Relaxed structures: TiN(001) on SiO2(100) (rutile structure)

The metal film is strained to fit the substrate, and the learned potential PET-MAD placed it. DFT then relaxed the substrate's upper half and the film's two nearest planes, with the rest of the film rigid.

The substrate's slab alone (40 O and 20 Si atoms), relaxed in r2SCAN+rVV10:
60
Lattice="-4.1754 -5.3358 0 8.3508 -2.6679 0 0 0 28.1716" pbc="T T F"
O 0.577 -6.671 5.5
O 4.752 -6.671 5.5
O 0.577 -4.003 5.5
O 4.752 -4.003 5.5
O 0.577 -1.336 5.5
Si -4.075 -5.337 6.406
Si 0.1 -5.337 6.406
Si 4.275 -5.337 6.406
Si 0.1 -2.669 6.406
Si 4.276 -2.669 6.406
O 3.252 -6.67 7.15
O -0.924 -4.002 7.15
O 3.252 -4.002 7.15
O -0.924 -1.335 7.15
O 3.252 -1.335 7.15
O -2.939 -5.336 7.694
O 1.236 -5.336 7.694
O 5.412 -5.336 7.694
O 1.236 -2.669 7.694
O 5.412 -2.668 7.694
Si 2.095 -6.67 8.477
Si -2.08 -4.002 8.477
Si 2.095 -4.002 8.477
Si 6.271 -4.002 8.477
Si 2.095 -1.334 8.477
O -1.277 -5.336 9.29
O 2.899 -5.336 9.29
O -1.277 -2.668 9.29
O 2.899 -2.668 9.29
O 7.074 -2.668 9.29
O 0.814 -6.67 9.772
O 4.99 -6.67 9.772
O 0.814 -4.002 9.772
O 4.99 -4.002 9.772
O 0.814 -1.334 9.772
Si -4.17 -5.336 10.579
Si 0.005 -5.336 10.579
Si 4.181 -5.336 10.579
Si 0.005 -2.668 10.579
Si 4.181 -2.668 10.579
O 3.317 -6.67 11.358
O -0.858 -4.002 11.358
O 3.317 -4.002 11.358
O -0.858 -1.334 11.358
O 3.317 -1.334 11.358
O -3.018 -5.336 11.91
O 1.158 -5.336 11.91
O 5.333 -5.336 11.91
O 1.158 -2.668 11.91
O 5.333 -2.668 11.91
Si 2.184 -6.67 12.65
Si -1.991 -4.002 12.65
Si 2.184 -4.002 12.65
Si 6.36 -4.002 12.65
Si 2.184 -1.334 12.65
O -1.511 -5.336 13.554
O 2.665 -5.336 13.554
O -1.511 -2.668 13.554
O 2.665 -2.668 13.554
O 6.84 -2.668 13.554

The strained film alone (24 N and 24 Ti atoms), relaxed in r2SCAN+rVV10:
48
Lattice="-4.1754 -5.3358 0 8.3508 -2.6679 0 0 0 28.1716" pbc="T T F"
N 4.55 -6.045 15.837
N 0.374 -4.711 15.837
N 3.158 -3.377 15.837
N -1.018 -2.043 15.837
N 5.941 -2.043 15.837
N 1.766 -0.709 15.837
Ti 2.462 -5.378 15.984
Ti -1.713 -4.044 15.984
Ti 5.246 -4.044 15.984
Ti 1.07 -2.71 15.984
Ti 8.029 -2.71 15.984
Ti 3.854 -1.376 15.984
Ti 4.55 -6.045 17.98
N 2.462 -5.378 17.951
Ti 0.374 -4.711 17.98
N -1.713 -4.044 17.951
N 5.246 -4.044 17.951
Ti 3.158 -3.377 17.98
N 1.07 -2.71 17.951
N 8.029 -2.71 17.951
Ti -1.018 -2.043 17.98
Ti 5.942 -2.043 17.98
N 3.854 -1.376 17.951
Ti 1.766 -0.709 17.98
N 4.549 -6.045 20.062
Ti 2.461 -5.378 20.062
N 0.373 -4.711 20.062
Ti -1.714 -4.044 20.062
Ti 5.245 -4.044 20.062
N 3.157 -3.377 20.062
Ti 1.069 -2.71 20.062
Ti 8.028 -2.71 20.062
N -1.019 -2.043 20.062
N 5.94 -2.043 20.062
Ti 3.853 -1.376 20.062
N 1.765 -0.709 20.062
Ti 4.549 -6.045 22.174
N 2.461 -5.378 22.174
Ti 0.373 -4.711 22.174
N -1.714 -4.044 22.174
N 5.245 -4.044 22.174
Ti 3.157 -3.377 22.174
N 1.069 -2.71 22.174
N 8.028 -2.71 22.174
Ti -1.019 -2.043 22.174
Ti 5.941 -2.043 22.174
N 3.853 -1.376 22.174
Ti 1.765 -0.709 22.174
